Relaxed structures from a DFT study of CN on Te's site in free-standing monolayer 2H-MoTe2

They can include metastable forms and reference structures, such as a clean host or a free molecule. Learned potentials proposed many of the starting structures, and made any amorphous part.

A slab (CMo36NTe71, charge +1), relaxed in HSE06:
109
Lattice="21.0747 0 0 -10.5374 18.2512 0 0 0 20" pbc="T T F"
Te -0.006 2.031 8.144
Te 14.025 2.023 8.235
Te 17.503 2.003 8.16
Te -1.764 5.133 8.156
Te 12.275 5.077 8.243
Te 15.787 5.081 8.225
Te -3.521 8.137 8.235
Te 14.035 8.126 8.242
Te -5.255 17.229 8.24
Te 3.51 2.03 8.254
Te 7.025 2.028 8.254
Te 10.53 2.027 8.251
Te 1.756 5.015 8.28
Te 5.264 5.074 8.26
Te 8.771 5.076 8.258
Te 0.011 8.114 8.257
Te 3.515 8.093 8.277
Te 7.021 8.115 8.274
Te 10.525 8.121 8.261
Te 1.769 11.146 8.276
Te -5.272 11.163 8.252
Te -1.748 11.156 8.255
Te 5.276 11.152 8.285
Te 8.778 11.159 8.275
Te 12.284 11.162 8.264
Te -7.025 14.197 8.256
Te -3.505 14.193 8.258
Te 0.013 14.19 8.266
Te 3.527 14.191 8.277
Te 7.044 14.206 8.285
Te 10.532 14.2 8.267
Te -8.785 17.237 8.26
Te -1.749 17.233 8.255
Te 1.76 17.23 8.258
Te 5.274 17.227 8.262
Te 8.829 17.265 8.284
Mo 19.245 3.086 9.92
Mo 10.542 0.002 10.043
Mo 14.055 0.008 10.038
Mo 17.584 0.035 10.022
Mo 5.268 3.045 10.044
Mo 8.778 3.044 10.042
Mo 12.289 3.048 10.032
Mo 15.805 3.038 10
Mo -0.02 6.049 10.017
Mo -3.507 6.086 9.999
Mo 10.53 6.088 10.043
Mo 14.039 6.092 10.021
Mo -1.759 9.12 10.036
Mo 12.288 9.129 10.045
Mo 15.797 9.128 10.032
Mo -7.026 12.172 10.046
Mo -3.51 12.162 10.043
Mo -8.782 15.207 10.05
Mo -5.268 15.213 10.041
Mo -1.75 15.208 10.046
Mo -7.012 18.246 10.027
Mo -3.513 18.248 10.039
Mo 0.066 0.092 10.057
Mo 1.712 2.938 10.054
Mo 3.501 6.051 10.063
Mo 7.017 6.081 10.056
Mo 1.76 9.107 10.059
Mo 5.266 9.115 10.068
Mo 8.779 9.13 10.061
Mo 0.004 12.16 10.054
Mo 3.52 12.166 10.068
Mo 7.035 12.175 10.071
Mo 10.534 12.177 10.061
Mo 1.767 15.209 10.056
Mo 5.285 15.216 10.064
Mo 8.806 15.24 10.07
C -0.408 2.265 10.998
N 0.524 1.727 11.56
Te 3.526 2.011 11.822
Te 7.028 2.024 11.828
Te 10.54 2.032 11.827
Te 14.057 2.043 11.813
Te 17.574 2.057 11.789
Te -1.773 5.047 11.788
Te 1.72 4.995 11.82
Te 5.267 5.058 11.849
Te 8.782 5.067 11.836
Te 12.295 5.074 11.822
Te 15.806 5.072 11.788
Te -3.52 8.099 11.81
Te -0.011 8.08 11.82
Te 10.539 8.111 11.84
Te 14.048 8.109 11.824
Te -5.269 11.149 11.829
Te -1.758 11.142 11.834
Te 1.756 11.142 11.846
Te 12.297 11.154 11.838
Te -7.017 14.196 11.835
Te -3.51 14.193 11.829
Te 0.004 14.193 11.839
Te -8.757 17.237 11.824
Te -5.265 17.237 11.831
Te -1.752 17.238 11.83
Te 1.765 17.246 11.833
Te 5.291 17.265 11.825
Te 8.829 17.31 11.828
Te 3.505 8.086 11.851
Te 7.026 8.105 11.851
Te 5.274 11.15 11.855
Te 8.787 11.155 11.856
Te 3.522 14.202 11.851
Te 7.043 14.215 11.855
Te 10.548 14.204 11.856

A slab (CMo36NTe71, net moment 1 μB), relaxed in HSE06:
109
Lattice="21.0747 0 0 -10.5374 18.2512 0 0 0 20" pbc="T T F"
Te 3.594 2.006 8.125
Te 1.79 5.154 8.136
Te 7.063 2.018 8.215
Te 10.542 2.018 8.235
Te 14.031 2.016 8.25
Te 17.491 1.984 8.184
Te 0.011 2.088 8.165
Te 5.305 5.077 8.216
Te 8.81 5.074 8.232
Te 12.308 5.068 8.242
Te 0.001 8.132 8.224
Te 3.529 8.145 8.233
Te 7.048 8.128 8.227
Te 10.558 8.12 8.247
Te 1.75 11.163 8.237
Te 5.276 11.168 8.24
Te -0.018 14.187 8.25
Te 3.496 14.187 8.243
Te 7.025 14.2 8.241
Te -1.762 17.224 8.242
Te 1.737 17.223 8.238
Te 5.233 17.209 8.23
Te -1.717 4.986 8.318
Te 15.821 5.055 8.253
Te -3.503 8.079 8.257
Te 14.066 8.105 8.267
Te -5.274 11.149 8.267
Te -1.768 11.141 8.267
Te 8.796 11.166 8.25
Te 12.301 11.16 8.257
Te -7.047 14.212 8.266
Te -3.529 14.189 8.256
Te 10.541 14.212 8.254
Te -5.279 17.233 8.253
Te -8.839 17.291 8.261
Te 8.771 17.253 8.253
Mo 1.931 3.127 9.908
Mo 7.027 0.009 10.022
Mo 3.483 0.051 10.006
Mo 21.006 0.094 10.036
Mo 19.198 2.835 10.036
Mo 5.295 3.022 9.986
Mo 8.791 3.04 10.018
Mo 12.28 3.042 10.03
Mo 15.802 3.013 10.033
Mo 0.104 6.11 10.003
Mo 3.532 6.088 9.988
Mo 7.051 6.095 10.007
Mo 10.557 6.086 10.029
Mo 14.06 6.061 10.041
Mo 17.562 6.058 10.048
Mo -1.751 9.095 10.042
Mo 1.751 9.142 10.022
Mo 5.293 9.137 10.018
Mo 8.794 9.131 10.029
Mo 12.303 9.132 10.043
Mo -3.523 12.169 10.049
Mo 0.001 12.163 10.038
Mo 3.507 12.163 10.029
Mo 7.031 12.178 10.03
Mo 10.547 12.182 10.042
Mo -5.283 15.213 10.044
Mo -1.772 15.204 10.039
Mo 1.74 15.203 10.032
Mo 5.256 15.196 10.028
Mo 8.775 15.216 10.034
Mo -8.803 15.256 10.049
Mo -0.009 18.244 10.029
Mo 3.491 18.229 10.028
Mo 6.974 18.239 10.018
Mo -5.249 9.115 10.05
Mo 14.041 12.177 10.051
C 0.413 2.345 10.909
N -0.51 1.776 11.456
Te -1.69 4.965 11.748
Te 7.031 2.036 11.804
Te 10.53 2.023 11.816
Te 14.028 2.013 11.81
Te 3.527 2.057 11.793
Te 15.818 5.041 11.83
Te 1.801 5.07 11.788
Te 5.289 5.066 11.77
Te 8.79 5.072 11.804
Te 12.297 5.063 11.825
Te -3.495 8.076 11.839
Te 0.021 8.098 11.824
Te 3.528 8.11 11.788
Te 7.036 8.111 11.809
Te 10.545 8.112 11.821
Te 14.061 8.099 11.825
Te -5.272 11.149 11.835
Te -1.757 11.137 11.821
Te 1.758 11.149 11.824
Te 5.274 11.155 11.812
Te 8.785 11.159 11.818
Te 12.293 11.158 11.836
Te -7.046 14.221 11.832
Te -3.526 14.2 11.834
Te -0.012 14.19 11.824
Te 3.5 14.186 11.817
Te 7.018 14.199 11.82
Te 10.529 14.215 11.831
Te -1.769 17.238 11.818
Te 1.738 17.227 11.822
Te 5.241 17.214 11.819
Te -8.837 17.328 11.811
Te -5.296 17.266 11.798
Te 8.751 17.253 11.806
Te 17.48 1.963 11.875

A slab (CMo36NTe71, net moment 1 μB), relaxed in HSE06:
109
Lattice="21.0747 0 0 -10.5374 18.2512 0 0 0 20" pbc="T T F"
Te -8.726 17.165 8.133
Te 8.724 17.18 8.125
Te 0.044 1.991 8.162
Te 1.753 5.155 8.183
Te -3.508 8.111 8.239
Te 3.512 8.134 8.25
Te 7.016 8.1 8.24
Te 10.534 8.09 8.246
Te 14.053 8.093 8.249
Te -0.006 8.159 8.228
Te -5.26 11.14 8.238
Te 8.771 11.127 8.231
Te 12.296 11.126 8.225
Te -1.754 11.173 8.242
Te 1.755 11.178 8.236
Te 5.259 11.155 8.234
Te -7.002 14.164 8.231
Te -3.499 14.196 8.234
Te 0.003 14.216 8.248
Te 3.506 14.208 8.242
Te 6.999 14.169 8.213
Te 10.527 14.162 8.215
Te -5.25 17.225 8.221
Te 3.417 2.037 8.32
Te 6.992 2.036 8.255
Te 10.536 2.035 8.265
Te 14.076 2.04 8.265
Te 17.637 2.053 8.259
Te -1.738 5.074 8.253
Te 5.247 5.064 8.251
Te 8.766 5.06 8.266
Te 12.295 5.061 8.255
Te 15.818 5.06 8.252
Te 5.272 17.25 8.251
Te -1.76 17.254 8.267
Te 1.761 17.256 8.254
Mo 10.529 18.061 9.906
Mo 6.995 0.011 10.04
Mo 10.546 0.01 10.048
Mo 14.062 0.012 10.042
Mo 17.622 0.002 10.005
Mo 8.761 3.029 10.049
Mo 12.305 3.046 10.049
Mo 15.858 3.039 10.048
Mo -1.641 3.055 10.035
Mo 5.248 3.055 10.047
Mo 1.63 3.252 10.035
Mo -3.506 6.088 10.033
Mo 0.016 6.138 10.018
Mo 3.489 6.099 10.032
Mo 6.999 6.087 10.04
Mo 10.538 6.073 10.042
Mo 14.057 6.068 10.041
Mo -5.261 9.116 10.029
Mo -1.761 9.144 10.026
Mo 5.277 9.139 10.028
Mo 8.773 9.107 10.027
Mo 12.291 9.113 10.027
Mo 1.747 9.158 10.027
Mo 10.535 12.139 10.005
Mo 14.048 12.141 10.017
Mo -3.513 12.176 10.027
Mo 0.005 12.186 10.031
Mo 3.511 12.179 10.027
Mo 7.019 12.162 10.017
Mo -5.249 15.204 10.02
Mo -1.76 15.21 10.037
Mo 1.761 15.227 10.037
Mo 5.278 15.204 10.021
Mo 8.752 15.199 9.985
Mo 12.291 15.191 9.986
Mo -7.053 18.144 10
C 0.068 1.514 10.909
N 0.032 2.599 11.456
Te 3.385 2.022 11.743
Te 6.985 2.029 11.838
Te 10.535 2.034 11.834
Te 14.083 2.035 11.83
Te 17.669 2.033 11.81
Te -1.728 5.091 11.804
Te 5.237 5.072 11.829
Te 8.764 5.067 11.823
Te 12.297 5.069 11.835
Te 15.827 5.068 11.83
Te -3.506 8.117 11.819
Te -0.007 8.15 11.818
Te 3.511 8.138 11.808
Te 7.017 8.113 11.825
Te 10.533 8.106 11.819
Te 14.052 8.106 11.816
Te -5.27 11.149 11.811
Te 8.779 11.145 11.802
Te 12.288 11.144 11.808
Te -1.757 11.17 11.814
Te 1.758 11.175 11.821
Te 5.269 11.164 11.814
Te -7.032 14.183 11.786
Te -3.515 14.196 11.823
Te 0.003 14.209 11.822
Te 3.521 14.208 11.816
Te 7.031 14.188 11.802
Te 10.526 14.18 11.767
Te -8.804 17.199 11.787
Te -5.289 17.225 11.822
Te -1.769 17.246 11.818
Te 1.768 17.248 11.833
Te 5.309 17.247 11.797
Te 8.802 17.213 11.79
Te 1.74 5.175 11.875

A slab (CMo36NTe71, net moment 1 μB), relaxed in HSE06:
109
Lattice="21.0747 0 0 -10.5374 18.2512 0 0 0 20" pbc="T T F"
Te 0.009 2.115 8.097
Te 3.555 2.007 8.197
Te 5.283 5.087 8.244
Te 1.764 5.167 8.186
Te 7.002 14.174 8.247
Te 7.041 2.025 8.269
Te 10.55 2.03 8.276
Te 14.067 2.026 8.293
Te 17.588 2.035 8.288
Te -1.759 5.048 8.313
Te 8.799 5.076 8.274
Te 12.31 5.075 8.293
Te 15.819 5.08 8.287
Te -3.512 8.106 8.31
Te -0.013 8.139 8.275
Te 3.517 8.149 8.261
Te 7.035 8.124 8.272
Te 10.551 8.12 8.289
Te 14.06 8.114 8.305
Te -5.268 11.151 8.309
Te -1.766 11.157 8.302
Te 1.745 11.167 8.281
Te 5.26 11.157 8.271
Te 8.779 11.158 8.297
Te 12.305 11.156 8.313
Te -7.024 14.191 8.291
Te -3.525 14.196 8.31
Te -0.009 14.197 8.286
Te 3.51 14.2 8.294
Te 10.552 14.177 8.291
Te -5.278 17.227 8.275
Te -1.756 17.236 8.285
Te 1.758 17.238 8.283
Te 5.277 17.231 8.261
Te 8.846 17.238 8.356
Te -8.858 17.253 8.364
Mo 1.786 3.115 9.939
Mo 3.516 0.031 10.045
Mo 5.258 3.056 10.024
Mo 0.018 6.092 10.043
Mo 3.515 6.102 10.024
Mo 7.028 6.088 10.048
Mo 7.014 0 10.062
Mo 10.539 0.009 10.069
Mo 17.539 0.007 10.056
Mo -0.031 0.317 10.093
Mo -1.673 2.971 10.078
Mo 8.79 3.046 10.058
Mo 12.3 3.041 10.071
Mo 15.826 3.061 10.073
Mo 10.546 6.09 10.072
Mo 14.069 6.08 10.087
Mo 17.568 6.068 10.096
Mo -5.262 9.122 10.097
Mo -1.753 9.123 10.087
Mo 1.752 9.132 10.062
Mo 5.27 9.131 10.058
Mo 8.783 9.121 10.072
Mo 12.301 9.12 10.09
Mo -7.008 12.178 10.098
Mo -3.516 12.164 10.095
Mo -0.003 12.173 10.08
Mo 3.509 12.158 10.069
Mo 6.994 12.167 10.07
Mo 10.534 12.161 10.088
Mo 8.739 15.099 10.071
Mo -5.289 15.223 10.088
Mo -1.755 15.214 10.08
Mo 1.744 15.214 10.072
Mo 5.286 15.216 10.066
Mo 12.305 15.153 10.099
Mo 3.529 18.235 10.067
C 0.385 2.347 11.078
N -0.519 1.821 11.706
Te 7.007 2.043 11.828
Te 14.063 2.021 11.848
Te 17.576 2.02 11.84
Te 3.476 2.065 11.795
Te -1.714 5.025 11.845
Te 1.77 5.072 11.806
Te 5.264 5.076 11.819
Te 8.778 5.073 11.845
Te 3.515 8.109 11.836
Te 7.022 8.107 11.847
Te 3.515 14.199 11.844
Te 8.821 17.228 11.781
Te -8.845 17.305 11.813
Te 10.537 2.034 11.856
Te 12.297 5.067 11.861
Te 15.815 5.062 11.886
Te -3.501 8.102 11.88
Te 0.011 8.103 11.856
Te 10.535 8.111 11.867
Te 14.054 8.106 11.879
Te 5.258 11.144 11.86
Te -5.264 11.152 11.887
Te -1.752 11.155 11.874
Te 1.755 11.153 11.859
Te 8.764 11.151 11.857
Te 12.295 11.154 11.873
Te -7.019 14.201 11.903
Te -3.518 14.209 11.867
Te -0.001 14.202 11.869
Te 6.997 14.174 11.889
Te 10.532 14.182 11.885
Te 1.76 17.242 11.855
Te 5.287 17.236 11.864
Te -5.294 17.266 11.857
Te -1.763 17.251 11.855

A slab (CMo36NTe71, charge -1), relaxed in HSE06:
109
Lattice="21.0747 0 0 -10.5374 18.2512 0 0 0 20" pbc="T T F"
Te 0.088 2.084 8.03
Te 3.57 1.99 8.256
Te 7.044 2.013 8.335
Te 10.548 2.024 8.337
Te 14.06 2.027 8.335
Te 1.754 5.146 8.254
Te 5.283 5.078 8.294
Te 8.795 5.071 8.338
Te 15.799 5.093 8.342
Te -0.024 8.121 8.33
Te 3.51 8.138 8.334
Te 7.033 8.121 8.338
Te 1.747 11.162 8.35
Te 5.27 11.164 8.335
Te 7.028 14.199 8.329
Te 10.555 14.17 8.341
Te -5.278 17.214 8.332
Te 5.293 17.25 8.32
Te 17.614 2.071 8.386
Te -1.791 4.976 8.446
Te 12.306 5.073 8.369
Te -3.517 8.103 8.374
Te 10.552 8.118 8.354
Te 14.062 8.124 8.382
Te -1.766 11.146 8.383
Te -5.266 11.154 8.378
Te 8.789 11.16 8.37
Te 12.313 11.154 8.382
Te -7.035 14.194 8.374
Te -3.526 14.192 8.385
Te -0.005 14.193 8.351
Te 3.52 14.203 8.358
Te -1.756 17.227 8.351
Te 1.766 17.239 8.357
Te 8.852 17.256 8.398
Te -8.89 17.252 8.453
Mo 1.769 3.057 9.996
Mo 3.529 0.018 10.104
Mo 10.533 0.008 10.132
Mo 14.082 0 10.128
Mo 17.56 -0.001 10.115
Mo -0.072 0.403 10.14
Mo -1.463 2.791 10.136
Mo 8.792 3.039 10.121
Mo 12.297 3.019 10.134
Mo 5.264 3.059 10.083
Mo 15.748 3.106 10.132
Mo 0.025 6.094 10.102
Mo 3.526 6.076 10.083
Mo 7.018 6.079 10.109
Mo 10.533 6.09 10.137
Mo 1.735 9.123 10.125
Mo 5.272 9.137 10.12
Mo 8.785 9.115 10.137
Mo 0.004 12.175 10.147
Mo 3.517 12.159 10.132
Mo 7.004 12.181 10.133
Mo 8.804 15.109 10.131
Mo -1.748 15.209 10.148
Mo 1.75 15.207 10.136
Mo 5.29 15.235 10.128
Mo -3.528 18.234 10.126
Mo 14.064 6.09 10.156
Mo 17.495 6.096 10.172
Mo -5.253 9.139 10.172
Mo -1.749 9.101 10.158
Mo 12.294 9.123 10.16
Mo -7.003 12.172 10.173
Mo -3.521 12.162 10.168
Mo 10.551 12.17 10.157
Mo 12.269 15.134 10.174
Mo -5.291 15.228 10.159
C 0.425 2.286 11.202
Te 8.839 17.244 11.847
N -0.448 1.776 11.909
Te 7.007 2.034 11.885
Te 10.535 2.028 11.922
Te 14.061 2.02 11.928
Te 3.483 2.053 11.85
Te 17.6 2.064 11.858
Te -1.722 4.946 11.852
Te 1.764 5.04 11.851
Te 5.262 5.066 11.888
Te 8.77 5.067 11.906
Te 12.289 5.06 11.916
Te 0.008 8.079 11.929
Te 3.51 8.096 11.886
Te 7.017 8.102 11.906
Te 10.531 8.107 11.936
Te 14.053 8.114 11.946
Te -1.746 11.144 11.935
Te 1.761 11.146 11.92
Te 5.267 11.151 11.922
Te 8.769 11.152 11.915
Te 12.299 11.151 11.946
Te -3.517 14.21 11.934
Te 0.006 14.199 11.937
Te 3.527 14.203 11.905
Te 7.023 14.203 11.932
Te -1.762 17.246 11.92
Te 1.77 17.245 11.908
Te -8.879 17.327 11.851
Te -5.298 17.262 11.93
Te 5.307 17.257 11.927
Te 15.79 5.066 11.969
Te -3.502 8.102 11.965
Te -5.262 11.156 11.967
Te -7.028 14.206 11.968
Te 10.525 14.175 11.97

A slab (CMo36NTe71, charge -1), relaxed in HSE06:
109
Lattice="21.0747 0 0 -10.5374 18.2512 0 0 0 20" pbc="T T F"
Te 17.48 2.012 8.092
Te -0.039 2.085 8.129
Te -1.818 5.201 8.083
Te 3.594 1.963 8.153
Te 10.534 2.017 8.235
Te 14.009 2.014 8.198
Te 5.237 5.04 8.245
Te 8.758 5.061 8.237
Te 12.26 5.071 8.23
Te 15.769 5.077 8.216
Te 3.489 8.056 8.246
Te 10.512 8.114 8.243
Te 14.025 8.13 8.215
Te -3.53 8.177 8.218
Te -0.006 8.157 8.189
Te -5.275 11.178 8.229
Te -1.747 11.183 8.218
Te 8.77 11.153 8.246
Te 12.279 11.166 8.245
Te -7.015 14.203 8.227
Te -3.485 14.194 8.238
Te 0.026 14.194 8.24
Te 3.534 14.191 8.244
Te 10.537 14.21 8.241
Te -5.211 17.202 8.22
Te -1.726 17.225 8.231
Te 1.768 17.225 8.237
Te 8.85 17.279 8.228
Te 7.037 2.013 8.269
Te 6.998 8.091 8.271
Te 1.77 11.141 8.265
Te 5.269 11.139 8.259
Te 7.045 14.204 8.254
Te 5.294 17.241 8.25
Te -8.737 17.257 8.252
Te 1.668 4.914 8.374
Mo 19.12 3.208 9.839
Mo 14.05 0.016 10.011
Mo 0.057 0.083 10.003
Mo 17.624 0.061 9.986
Mo 1.886 2.68 10.048
Mo 5.242 3.014 10.035
Mo 8.803 3.044 10.03
Mo 12.292 3.033 10.013
Mo 15.782 2.994 9.965
Mo 3.514 6.044 10.041
Mo 7.003 6.04 10.039
Mo -3.524 6.122 9.964
Mo 10.507 6.082 10.025
Mo 14.015 6.104 9.995
Mo -0.166 6.16 9.973
Mo 1.744 9.083 10.027
Mo 5.229 9.106 10.042
Mo 8.768 9.129 10.037
Mo 12.28 9.127 10.02
Mo 15.775 9.149 10.006
Mo -1.742 9.173 10.003
Mo -7.027 12.186 10.019
Mo -3.5 12.169 10.018
Mo -0.004 12.173 10.027
Mo 3.529 12.173 10.039
Mo 7.032 12.168 10.04
Mo 10.522 12.18 10.03
Mo -8.766 15.206 10.017
Mo -5.247 15.194 10.02
Mo -1.725 15.21 10.027
Mo 1.781 15.203 10.031
Mo 5.286 15.209 10.031
Mo 8.8 15.251 10.03
Mo -6.915 18.249 10.017
Mo -3.477 18.207 10.029
Mo 0.014 18.241 10.026
C -0.24 2.54 10.705
N 0.431 1.722 11.351
Te 1.636 4.906 11.678
Te 15.796 5.063 11.732
Te 7.04 2.01 11.795
Te 10.553 2.021 11.812
Te 14.06 2.035 11.798
Te 17.599 2.079 11.752
Te 5.236 5.033 11.834
Te -1.813 5.089 11.77
Te 8.772 5.059 11.827
Te 12.286 5.072 11.793
Te -3.523 8.132 11.766
Te -0.031 8.11 11.816
Te 3.475 8.057 11.83
Te 7.002 8.09 11.81
Te 10.527 8.11 11.812
Te 14.04 8.113 11.8
Te 1.757 11.133 11.8
Te 5.268 11.142 11.824
Te -5.273 11.163 11.8
Te -1.754 11.162 11.815
Te 8.779 11.156 11.827
Te 12.289 11.161 11.802
Te -7.017 14.203 11.81
Te -3.49 14.188 11.806
Te 0.022 14.192 11.817
Te 3.535 14.201 11.826
Te 7.049 14.219 11.816
Te 10.546 14.22 11.811
Te -5.221 17.2 11.824
Te -1.724 17.225 11.824
Te 1.782 17.238 11.809
Te -8.74 17.258 11.774
Te 5.318 17.278 11.771
Te 8.855 17.329 11.793
Te 3.601 1.935 11.917

A slab (CMo36NTe71, charge -2, net moment 1 μB), relaxed in HSE06:
109
Lattice="21.0747 0 0 -10.5374 18.2512 0 0 0 20" pbc="T T F"
Te 3.608 1.999 8.142
Te 1.801 5.257 8.081
Te 0.09 2.018 8.167
Te 7.069 2.011 8.231
Te 17.508 1.962 8.19
Te 5.29 5.09 8.235
Te 7.042 8.133 8.246
Te -0.001 8.199 8.202
Te 3.524 8.2 8.234
Te 1.745 11.201 8.245
Te 5.266 11.181 8.25
Te -5.247 17.21 8.23
Te 8.673 17.188 8.188
Te 10.549 2.018 8.259
Te 14.045 2.016 8.283
Te 15.845 5.036 8.272
Te 8.808 5.069 8.257
Te 12.317 5.061 8.268
Te -3.486 8.061 8.277
Te 10.56 8.112 8.27
Te 14.077 8.09 8.294
Te -5.268 11.137 8.283
Te -1.77 11.158 8.283
Te 8.789 11.158 8.266
Te 12.301 11.154 8.285
Te -7.039 14.2 8.277
Te -3.525 14.187 8.275
Te -0.021 14.201 8.263
Te 3.48 14.197 8.255
Te 6.997 14.181 8.258
Te 10.528 14.204 8.272
Te -1.754 17.226 8.262
Te 1.731 17.227 8.257
Te 5.207 17.205 8.252
Te -8.846 17.275 8.304
Te -1.654 4.923 8.385
Mo 1.979 3.294 9.866
Mo 3.58 0.005 10.008
Mo 5.308 3.024 9.988
Mo 8.797 3.031 10.037
Mo 7.047 6.103 10.019
Mo 0.13 6.23 10.001
Mo 3.521 6.163 9.985
Mo 8.794 9.128 10.046
Mo 1.74 9.193 10.028
Mo 5.287 9.164 10.031
Mo 3.501 12.183 10.044
Mo 7.018 12.164 10.046
Mo 5.23 15.188 10.044
Mo 8.737 15.207 10.04
Mo -3.508 18.24 10.034
Mo 6.945 18.218 10.035
Mo 10.307 18.206 10.021
Mo 19.224 2.706 10.062
Mo 12.285 3.039 10.055
Mo 15.829 3.005 10.057
Mo 14.077 6.043 10.063
Mo 17.572 6.04 10.062
Mo 10.562 6.081 10.05
Mo -5.233 9.107 10.067
Mo -1.743 9.115 10.053
Mo 12.307 9.119 10.064
Mo -7.019 12.169 10.067
Mo -3.525 12.168 10.065
Mo -0.001 12.187 10.053
Mo 10.53 12.173 10.057
Mo -5.275 15.213 10.055
Mo -1.765 15.206 10.056
Mo 1.731 15.209 10.052
Mo 12.276 15.204 10.058
Mo -0.005 18.245 10.051
Mo 3.476 18.221 10.052
C 0.28 2.548 10.69
N -0.384 1.669 11.262
Te -1.626 4.919 11.71
Te 7.016 2.031 11.811
Te 10.53 2.023 11.838
Te 14.044 2.012 11.827
Te 3.491 2.06 11.753
Te 1.804 5.145 11.808
Te 5.261 5.076 11.758
Te 8.78 5.069 11.815
Te 12.305 5.059 11.846
Te -3.472 8.059 11.847
Te 7.026 8.114 11.818
Te 10.545 8.107 11.838
Te 14.074 8.088 11.838
Te 3.517 8.152 11.796
Te -1.758 11.149 11.833
Te 1.753 11.179 11.839
Te 5.263 11.164 11.831
Te 8.777 11.153 11.835
Te 12.293 11.157 11.843
Te -7.04 14.216 11.846
Te -3.527 14.2 11.844
Te -0.017 14.2 11.846
Te 3.487 14.192 11.84
Te 7 14.184 11.828
Te 10.516 14.217 11.833
Te -5.273 17.248 11.837
Te -1.77 17.24 11.833
Te 1.73 17.228 11.847
Te 5.221 17.205 11.835
Te -8.849 17.332 11.76
Te 17.509 1.931 11.919
Te 15.848 5.029 11.852
Te 0.025 8.153 11.854
Te -5.266 11.139 11.852
Te 8.679 17.198 11.874

A slab (CMo36NTe71, charge +1), relaxed in rev-vdW-DF2:
109
Lattice="21.2289 0 0 -10.6145 18.3848 0 0 0 20" pbc="T T F"
Te 0 2.032 8.112
Te -8.792 17.32 8.138
Te 8.792 17.32 8.137
Te -1.77 5.108 8.24
Te 1.77 5.108 8.24
Te -3.537 8.17 8.242
Te 0 8.19 8.225
Te 3.538 8.17 8.242
Te 7.075 8.158 8.25
Te 10.614 8.155 8.249
Te 14.154 8.158 8.249
Te -5.302 11.227 8.239
Te -1.769 11.243 8.245
Te 1.769 11.243 8.245
Te 5.302 11.227 8.239
Te 8.841 11.214 8.23
Te 12.388 11.214 8.23
Te -7.06 14.277 8.222
Te -3.533 14.305 8.244
Te 3.533 14.305 8.244
Te 7.06 14.277 8.222
Te 10.614 14.274 8.209
Te -5.299 17.371 8.243
Te 5.299 17.371 8.243
Te 3.49 2.069 8.266
Te 7.059 2.054 8.268
Te 10.614 2.05 8.272
Te 14.17 2.054 8.268
Te 17.739 2.069 8.266
Te 5.307 5.1 8.251
Te 8.844 5.101 8.262
Te 12.385 5.101 8.263
Te 15.922 5.1 8.251
Te 0 14.313 8.253
Te -1.771 17.378 8.263
Te 1.771 17.378 8.264
Mo 10.614 18.288 9.919
Mo 0 6.144 10.034
Mo 7.08 12.247 10.043
Mo 10.614 12.242 10.031
Mo 14.149 12.247 10.043
Mo -8.844 15.322 10.007
Mo -5.317 15.321 10.046
Mo 5.317 15.321 10.046
Mo 8.844 15.322 10.007
Mo -7.119 18.383 10.023
Mo 7.119 18.383 10.023
Mo 7.061 0.011 10.07
Mo 10.614 0.008 10.078
Mo 14.168 0.011 10.07
Mo -1.651 3.078 10.058
Mo 1.65 3.078 10.058
Mo 5.27 3.07 10.076
Mo 8.834 3.067 10.08
Mo 12.395 3.067 10.08
Mo 15.959 3.07 10.076
Mo 3.541 6.127 10.057
Mo 7.069 6.121 10.069
Mo 10.614 6.123 10.072
Mo 14.16 6.121 10.069
Mo 17.688 6.127 10.057
Mo -5.306 9.188 10.054
Mo -1.765 9.192 10.05
Mo 1.765 9.191 10.051
Mo 5.306 9.188 10.055
Mo 8.846 9.184 10.055
Mo 12.383 9.183 10.055
Mo -3.543 12.26 10.053
Mo 0 12.263 10.056
Mo 3.543 12.26 10.054
Mo -1.774 15.328 10.065
Mo 1.774 15.328 10.065
C 0 1.562 10.983
N 0 2.657 11.549
Te 3.443 2.048 11.85
Te 17.786 2.048 11.849
Te -7.094 14.299 11.843
Te 7.094 14.299 11.843
Te 10.614 14.297 11.821
Te -8.878 17.363 11.817
Te 8.878 17.363 11.817
Te 7.048 2.048 11.885
Te 10.615 2.048 11.888
Te 14.181 2.048 11.885
Te -1.758 5.125 11.853
Te 1.758 5.125 11.854
Te 5.294 5.11 11.886
Te 8.841 5.11 11.887
Te 12.388 5.11 11.886
Te 15.935 5.11 11.885
Te -3.534 8.176 11.865
Te 0 8.173 11.864
Te 3.534 8.176 11.865
Te 7.074 8.172 11.871
Te 10.615 8.172 11.874
Te 14.155 8.172 11.871
Te -5.312 11.236 11.862
Te -1.771 11.238 11.862
Te 1.771 11.238 11.862
Te 5.312 11.236 11.862
Te 8.85 11.233 11.856
Te 12.379 11.233 11.856
Te -3.551 14.304 11.865
Te 0 14.304 11.872
Te 3.551 14.304 11.866
Te -5.344 17.371 11.853
Te -1.78 17.369 11.88
Te 1.78 17.369 11.88
Te 5.344 17.371 11.853
